Relaxed structures: Pmc21 ScAlN2(010) [wurtzite (10-10)] on R-3m B(01-12)

3 cells of ScAlN2(010) on 2 of B(01-12), with [001] along [2-1-10]; the film is strained by +1.1% and −0.8% in the plane and −0.1% along its normal. The learned potential PET-MAD placed the film on the substrate, for up to three pairs of terminations. DFT then relaxed up to 6 Å on each side of the interface, with the rest of the substrate held and the rest of the film rigid, and the same atoms of each slab alone.

The interface (24 Al, 120 B, 48 N and 24 Sc atoms), relaxed in r2SCAN+rVV10:
216
Lattice="4.896 0 0 0 10.0747 0 0 0 53.76" pbc="T T F"
B 2.45 2.429 7.028
B 2.45 7.467 7.028
B 1.639 3.79 7.379
B 3.258 3.792 7.374
B 1.639 8.828 7.379
B 3.258 8.83 7.374
B 0.881 2.325 7.923
B 4.014 2.328 7.92
B 0.881 7.362 7.923
B 4.014 7.366 7.92
B 2.448 1.377 8.367
B 2.448 6.414 8.367
B 2.449 4.796 8.479
B 2.449 9.834 8.479
B 0.984 3.832 8.97
B 3.911 3.833 8.967
B 0.984 8.869 8.97
B 3.911 8.871 8.967
B 1.583 2.267 9.596
B 3.313 2.269 9.595
B 1.583 7.304 9.596
B 3.313 7.306 9.595
B 2.447 3.778 9.977
B 2.447 8.815 9.977
B 4.895 4.814 10.357
B 4.895 9.851 10.357
B 0.874 1.282 10.746
B 4.024 1.284 10.744
B 0.874 6.319 10.746
B 4.024 6.321 10.744
B 1.443 4.736 11.391
B 3.453 4.736 11.391
B 1.443 9.773 11.391
B 3.453 9.773 11.391
B 0 3.766 11.84
B 0 8.804 11.84
B 0 2.107 11.98
B 0 7.144 11.98
B 1.443 1.138 12.429
B 3.453 1.138 12.429
B 1.443 6.175 12.429
B 3.453 6.175 12.429
B 0.871 4.613 13.089
B 4.025 4.613 13.089
B 0.871 9.65 13.089
B 4.025 9.65 13.089
B 0 1.101 13.46
B 0 6.139 13.46
B 2.448 2.114 13.869
B 2.448 7.152 13.869
B 1.577 3.64 14.241
B 3.319 3.64 14.241
B 1.577 8.677 14.241
B 3.319 8.677 14.241
B 1.005 2.078 14.901
B 3.891 2.078 14.901
B 1.005 7.115 14.901
B 3.891 7.115 14.901
B 2.448 1.108 15.349
B 2.448 6.146 15.349
B 2.448 4.487 15.489
B 2.448 9.524 15.489
B 1.005 3.517 15.938
B 3.891 3.517 15.938
B 1.005 8.554 15.938
B 3.891 8.554 15.938
B 1.577 1.955 16.598
B 3.319 1.955 16.598
B 1.577 6.992 16.598
B 3.319 6.992 16.598
B 2.448 3.481 16.97
B 2.448 8.518 16.97
B 0 4.494 17.379
B 0 9.531 17.379
B 0.871 0.982 17.75
B 4.025 0.982 17.75
B 0.871 6.019 17.75
B 4.025 6.019 17.75
B 1.443 4.457 18.41
B 3.453 4.457 18.41
B 1.443 9.495 18.41
B 3.453 9.495 18.41
B 0 3.488 18.859
B 0 8.525 18.859
B 0 1.828 18.999
B 0 6.866 18.999
B 1.44 0.866 19.435
B 3.46 0.855 19.44
B 1.445 5.895 19.458
B 3.446 5.899 19.459
B 0.872 4.346 20.122
B 4.028 4.348 20.115
B 4.03 9.348 20.112
B 0.88 9.37 20.08
B 0.005 0.814 20.466
B 4.886 5.871 20.491
B 2.462 1.867 20.817
B 2.441 6.839 20.951
B 1.563 8.396 21.225
B 1.606 3.398 21.296
B 3.32 3.396 21.282
B 3.294 8.353 21.266
B 1.044 1.787 21.842
B 3.91 1.78 21.802
B 0.955 6.872 21.918
B 3.85 6.809 22.028
B 2.466 0.818 22.247
B 2.422 9.266 22.437
B 2.382 5.906 22.551
B 2.464 4.195 22.651
B 0.863 8.413 22.849
B 0.962 3.198 22.943
B 4.016 3.196 22.914
B 3.929 8.328 22.961
B 3.382 1.608 23.428
B 1.607 1.628 23.477
B 1.401 6.934 23.562
B 3.018 6.838 23.956
B 2.528 8.597 24.023
B 2.58 2.997 24.07
Sc 0.16 9.528 25.146
Sc 0.101 2.747 25.295
N 2.723 9.354 25.336
Sc 0.197 6.193 25.434
N 3.027 6.241 25.439
N 2.801 2.939 25.556
Al 2.404 1.092 26.235
N 0.512 1.063 26.4
N 0.6 4.478 26.442
Al 2.477 4.572 26.376
Al 2.446 7.835 26.433
N 0.567 7.901 26.474
N 2.989 1.11 28.026
N 3.03 4.514 28.142
Al 4.88 1.111 28.184
Al 0.016 4.487 28.215
Al 0.002 7.869 28.24
N 3.018 7.857 28.173
N 0.379 2.789 29.125
N 0.395 6.173 29.149
Sc 2.551 2.795 29.155
Sc 2.548 6.173 29.225
N 0.377 9.545 29.155
Sc 2.537 9.551 29.194
Sc 0.099 2.808 31.263
N 2.828 2.811 31.31
Sc 0.099 6.166 31.263
N 2.828 6.169 31.31
Sc 0.099 9.525 31.263
N 2.828 9.527 31.31
Al 2.452 1.127 32.23
Al 2.452 4.486 32.23
Al 2.452 7.844 32.23
N 0.572 1.128 32.345
N 0.572 4.486 32.345
N 0.572 7.844 32.345
N 3.019 1.129 34.008
N 3.019 4.488 34.008
N 3.019 7.846 34.008
Al 0.005 1.127 34.124
Al 0.005 4.486 34.124
Al 0.005 7.844 34.124
N 0.379 2.813 35.044
N 0.379 6.171 35.044
N 0.379 9.53 35.044
Sc 2.549 2.809 35.091
Sc 2.549 6.167 35.091
Sc 2.549 9.525 35.091
Sc 0.099 2.808 37.174
N 2.828 2.811 37.221
Sc 0.099 6.166 37.174
N 2.828 6.169 37.221
Sc 0.099 9.525 37.174
N 2.828 9.527 37.221
Al 2.452 1.127 38.141
Al 2.452 4.486 38.141
Al 2.452 7.844 38.141
N 0.572 1.128 38.256
N 0.572 4.486 38.256
N 0.572 7.844 38.256
N 3.019 1.129 39.919
N 3.019 4.488 39.919
N 3.019 7.846 39.919
Al 0.005 1.127 40.035
Al 0.005 4.486 40.035
Al 0.005 7.844 40.035
N 0.379 2.813 40.956
Sc 2.549 2.809 41.002
N 0.379 6.171 40.956
Sc 2.549 6.167 41.002
N 0.379 9.53 40.956
Sc 2.549 9.525 41.002
Sc 0.102 2.813 43.078
N 2.828 2.812 43.123
Sc 0.102 6.171 43.078
N 2.828 6.171 43.123
Sc 0.102 9.529 43.078
N 2.828 9.529 43.123
Al 2.448 1.134 44.021
Al 2.448 4.492 44.021
Al 2.448 7.85 44.021
N 0.573 1.133 44.136
N 0.573 4.491 44.136
N 0.573 7.849 44.136
N 3.029 1.131 45.814
N 3.029 4.49 45.814
N 3.029 7.848 45.814
Al 0.054 1.131 45.957
Al 0.054 4.489 45.957
Al 0.054 7.847 45.957
N 0.461 2.809 46.787
Sc 2.512 2.811 46.809
N 0.461 6.167 46.787
Sc 2.512 6.169 46.809
N 0.461 9.526 46.787
Sc 2.512 9.527 46.809

The strained slab of Pmc21 ScAlN2(010) [wurtzite (10-10)] alone (24 Al, 48 N and 24 Sc atoms), relaxed in r2SCAN+rVV10:
96
Lattice="4.896 0 0 0 10.0747 0 0 0 34.56" pbc="T T F"
Sc 0.074 2.807 6.582
N 2.921 2.807 6.625
Sc 0.074 6.165 6.582
N 2.921 6.165 6.625
Sc 0.074 9.524 6.582
N 2.921 9.524 6.625
Al 2.5 1.128 7.452
Al 2.5 4.486 7.452
Al 2.5 7.845 7.452
N 0.577 1.128 7.589
N 0.577 4.486 7.589
N 0.577 7.844 7.589
N 3.02 1.128 9.271
N 3.02 4.486 9.271
N 3.02 7.845 9.271
Al 0 1.128 9.387
Al 0 4.486 9.387
Al 0 7.845 9.387
N 0.388 2.807 10.286
Sc 2.554 2.807 10.333
N 0.388 6.165 10.286
Sc 2.554 6.165 10.333
N 0.388 9.524 10.286
Sc 2.554 9.524 10.333
Sc 0.105 2.804 12.41
Sc 0.105 6.162 12.41
Sc 0.105 9.52 12.41
N 2.834 2.806 12.457
N 2.834 6.165 12.457
N 2.834 9.523 12.457
Al 2.458 1.123 13.377
Al 2.458 4.481 13.377
Al 2.458 7.839 13.377
N 0.578 1.123 13.492
N 0.578 4.481 13.492
N 0.578 7.84 13.492
N 3.026 1.125 15.155
N 3.026 4.483 15.155
N 3.026 7.841 15.155
Al 0.011 1.123 15.271
Al 0.011 4.481 15.271
Al 0.011 7.839 15.271
N 0.385 2.808 16.192
Sc 2.555 2.804 16.238
N 0.385 6.167 16.192
Sc 2.555 6.162 16.238
N 0.385 9.525 16.192
Sc 2.555 9.52 16.238
Sc 0.105 2.804 18.321
Sc 0.105 6.162 18.321
Sc 0.105 9.52 18.321
N 2.834 2.806 18.368
N 2.834 6.165 18.368
N 2.834 9.523 18.368
Al 2.458 1.123 19.288
Al 2.458 4.481 19.288
Al 2.458 7.839 19.288
N 0.578 1.123 19.403
N 0.578 4.481 19.403
N 0.578 7.84 19.403
N 3.026 1.125 21.066
N 3.026 4.483 21.066
N 3.026 7.841 21.066
Al 0.011 1.123 21.182
Al 0.011 4.481 21.182
Al 0.011 7.839 21.182
N 0.385 2.808 22.103
Sc 2.555 2.804 22.149
N 0.385 6.167 22.103
Sc 2.555 6.162 22.149
N 0.385 9.525 22.103
Sc 2.555 9.52 22.149
Sc 0.109 2.808 24.225
Sc 0.109 6.166 24.225
Sc 0.109 9.524 24.225
N 2.834 2.808 24.27
N 2.834 6.166 24.27
N 2.834 9.524 24.27
Al 2.454 1.129 25.168
Al 2.454 4.487 25.168
Al 2.454 7.845 25.168
N 0.579 1.128 25.283
N 0.579 4.487 25.283
N 0.579 7.845 25.283
N 3.036 1.127 26.961
N 3.036 4.485 26.961
N 3.036 7.843 26.961
Al 0.06 1.126 27.104
Al 0.06 4.484 27.104
Al 0.06 7.843 27.104
N 0.468 2.804 27.934
N 0.468 6.163 27.934
N 0.468 9.521 27.934
Sc 2.519 2.806 27.956
Sc 2.519 6.165 27.956
Sc 2.519 9.523 27.956
